Relaxed structures from a DFT study of Ni substituting for Si at the Σ5 (310)[001] symmetric tilt grain boundary in fluorite NiSi2

They can include metastable forms and reference structures, such as a clean host or a free molecule. Learned potentials proposed many of the starting structures, and made any amorphous part.

A slab (Ni57Si111), relaxed in r2SCAN with the first 26 atoms held:
168
Lattice="5.3861 8.5162 0 -5.3861 8.5162 0 0 0 37.64" pbc="T T F"
Ni -0.23 6.217 18.13
Ni -0.23 14.733 18.13
Si -4.056 10.479 18.212
Si 1.33 10.479 18.212
Si -1.439 10.577 18.234
Si 3.947 10.577 18.234
Si -1.525 4.531 19.101
Si -1.525 13.046 19.101
Si 1.354 4.805 19.171
Ni -2.628 8.946 19.198
Ni 2.758 8.946 19.198
Si 1.354 13.321 19.171
Ni -4.043 7.02 19.839
Si -1.496 6.996 19.829
Ni 1.343 7.019 19.839
Si 3.89 6.996 19.829
Si 0.082 2.97 19.974
Si 0.082 11.487 19.974
Ni -2.606 5.163 21.07
Ni 2.78 5.162 21.07
Si -3.947 8.991 21.174
Si 1.439 8.991 21.174
Si -1.452 9.127 21.224
Si 3.934 9.127 21.224
Ni 0.034 2.175 22.011
Ni 0.034 10.691 22.011
Si 2.505 4.055 6.48
Si 2.6 12.729 6.526
Si 1.279 10.965 7.292
Si 1.315 2.334 7.554
Si -0.956 3.151 7.621
Si -0.925 11.833 7.644
Ni -0.277 0.903 8.057
Si 0.854 4.846 8.062
Si 0.93 13.477 8.054
Ni -0.146 9.577 8.252
Si -1.578 7.894 8.926
Si 1.287 7.888 8.934
Si 3.698 7.865 8.88
Si -4.04 8.101 9.03
Ni 2.588 12.027 9.002
Ni -2.718 12.191 8.977
Ni -0.073 6.178 9.721
Ni -0.047 14.8 9.703
Si 4.031 10.342 9.804
Si -1.608 10.39 9.816
Si 1.25 10.389 9.843
Ni -4.154 10.381 9.861
Si 1.226 4.375 10.584
Si -1.48 4.525 10.568
Si 1.239 13.022 10.58
Si -1.411 13.071 10.559
Ni 2.57 8.779 10.788
Ni -2.719 8.677 10.862
Si -1.406 6.982 11.42
Si 1.209 7.025 11.422
Si 3.945 7.054 11.378
Si -4.188 7.065 11.46
Ni -0.105 11.318 11.502
Ni -0.208 2.85 11.595
Ni -2.848 5.378 12.342
Ni 2.586 5.373 12.306
Si -4.187 9.656 12.269
Si -1.429 9.642 12.386
Si 1.216 9.623 12.385
Si 3.901 9.649 12.389
Si -1.48 12.187 13.123
Si -1.524 3.682 13.178
Si 1.237 3.677 13.154
Ni -0.12 7.894 13.182
Si 1.23 12.178 13.164
Ni -0.166 16.442 13.166
Si -1.507 6.245 14.018
Si 1.239 6.23 14.001
Si 3.884 6.247 14.013
Ni -2.812 10.51 14.039
Si 1.202 14.776 14.007
Ni 2.547 10.498 14.091
Ni -0.131 4.544 14.817
Si -4.184 8.812 14.828
Ni -0.141 13.052 14.805
Si -1.471 8.794 14.869
Si 1.206 8.782 14.884
Si 3.912 8.797 14.883
Si -1.453 2.858 15.706
Si 1.212 2.861 15.695
Ni -2.87 7.14 15.722
Ni 2.532 7.123 15.734
Si -1.459 11.371 15.699
Si 1.193 11.382 15.717
Ni -0.091 1.149 16.543
Si -1.505 5.415 16.486
Si 1.187 5.404 16.526
Ni -0.106 9.66 16.549
Si -1.501 13.919 16.487
Si 1.182 13.925 16.516
Ni -2.831 12.251 17.337
Ni 2.554 12.259 17.337
Si -1.481 7.991 17.39
Si 3.917 7.995 17.39
Si -4.137 7.943 17.596
Si 1.249 7.937 17.596
Si -4.003 6.657 22.082
Si 1.384 6.657 22.082
Si -1.303 6.675 22.177
Si 4.084 6.675 22.176
Si -1.335 3.992 22.71
Si 1.429 3.997 22.71
Si -1.335 12.508 22.71
Si 1.43 12.513 22.71
Ni -2.645 8.308 23.075
Ni 2.741 8.307 23.074
Ni 0.05 5.703 23.704
Si -4.003 10.021 23.746
Si 1.384 10.021 23.745
Ni 0.05 14.219 23.704
Si -1.295 10.025 23.768
Si 4.091 10.025 23.769
Si -4.013 7.4 24.641
Si 1.373 7.4 24.64
Ni -2.651 11.72 24.561
Ni 2.736 11.72 24.561
Si -1.278 7.414 24.668
Si 4.109 7.413 24.668
Ni 0.055 0.623 25.443
Si -1.289 4.852 25.392
Si 1.383 4.85 25.398
Ni 0.055 9.14 25.442
Si -1.289 13.368 25.392
Si 1.383 13.366 25.398
Si -1.313 2.314 26.279
Si 1.408 2.315 26.28
Ni -2.648 6.516 26.29
Ni 2.737 6.516 26.29
Si -1.313 10.83 26.279
Si 1.408 10.831 26.28
Ni 0.045 3.989 27.087
Si -3.962 8.265 27.103
Si -1.328 8.265 27.103
Si 1.424 8.265 27.103
Si 4.058 8.265 27.104
Ni 0.045 12.505 27.087
Ni -2.642 9.941 27.924
Ni 2.744 9.941 27.924
Si -1.292 5.669 27.983
Si 1.384 5.669 27.982
Si -1.292 14.186 27.982
Si 1.384 14.185 27.982
Ni 0.045 7.41 28.638
Ni 0.045 15.926 28.638
Si -1.333 3.156 28.884
Si 1.427 3.153 28.878
Si -1.332 11.672 28.884
Si 1.427 11.669 28.878
Ni -2.648 4.89 29.619
Ni 2.738 4.89 29.619
Si -3.996 9.033 29.715
Si -1.295 9.034 29.721
Si 1.39 9.033 29.714
Si 4.091 9.035 29.72
Ni 0.05 2.182 30.316
Ni 0.049 10.698 30.316
Si -1.155 6.488 30.468
Si 1.248 6.486 30.469
Si -1.156 15.004 30.468
Si 1.247 15.002 30.469
Ni -2.648 7.996 31.139
Ni 2.739 7.998 31.139
